Relaxed structures from a DFT study of the aqueous cleavage of the Y-O bond of Y(OH)F(H2O)-OY(OH)2(H2O) (a cluster model of Y2O3) by OH⁻; 3 further explicit waters, hydrolysis

They can include metastable forms and fragments. Learned potentials proposed many of the starting structures.

The reactants' complex (1 F, 14 H, 10 O and 2 Y atoms, charge -1, singlet), relaxed in B3LYP-D4 in a continuum of water:
27
pbc="F F F"
O 1.362 0.485 2.021
Y 1.761 -1.031 0.46
O 3.338 -2.517 0.578
O 0.354 -2.402 1.866
O 0.017 -1.203 -0.95
Y -2.008 -0.198 -0.388
O -1.956 -1.393 1.49
O -1.381 1.12 -2.37
F -3.136 -1.504 -1.651
O 2.669 0.432 -0.956
O -0.643 1.536 0.668
O -3.727 1.129 -0.024
O 0.914 2.234 -1.534
H 1.134 0.205 2.919
H 3.519 -3.158 1.277
H -0.609 -2.037 1.768
H 0.311 -3.344 1.646
H 1.665 1.564 -1.342
H -2.011 1.809 -2.633
H 0.243 -1.123 -1.888
H -0.523 1.591 -2.189
H -0.13 1.986 -0.039
H 0.071 1.168 1.279
H -3.708 1.98 0.433
H 3.567 0.774 -0.847
H 1.325 3.033 -1.891
H -2.42 -1.137 2.298

The products' complex (1 F, 14 H, 10 O and 2 Y atoms, charge -1, singlet), relaxed in B3LYP-D4 in a continuum of water:
27
pbc="F F F"
O 1.246 0.39 2.067
Y 1.694 -1.109 0.515
O 3.084 -2.63 1.118
O -0.221 -2.202 1.449
O 0.495 -1.557 -1.479
Y -2.358 0.685 -0.139
O -2.177 -0.58 1.682
O -1.064 0.409 -1.969
F -3.915 -0.521 -0.976
O 2.89 0.298 -0.689
O -0.434 1.868 0.701
O -3.548 2.498 -0.056
O 1.063 2.058 -1.623
H 1.953 0.939 2.433
H 4.034 -2.65 0.944
H -1.033 -1.568 1.559
H -0.559 -3.004 1.023
H 0.311 1.471 -1.897
H -0.152 -0.79 -1.723
H -0.046 -2.36 -1.457
H -1.491 0.321 -2.832
H 0.132 2.117 -0.07
H 0.191 1.333 1.293
H -3.213 3.326 0.312
H 3.446 -0.008 -1.419
H 1.772 1.424 -1.317
H -2.102 -0.158 2.55
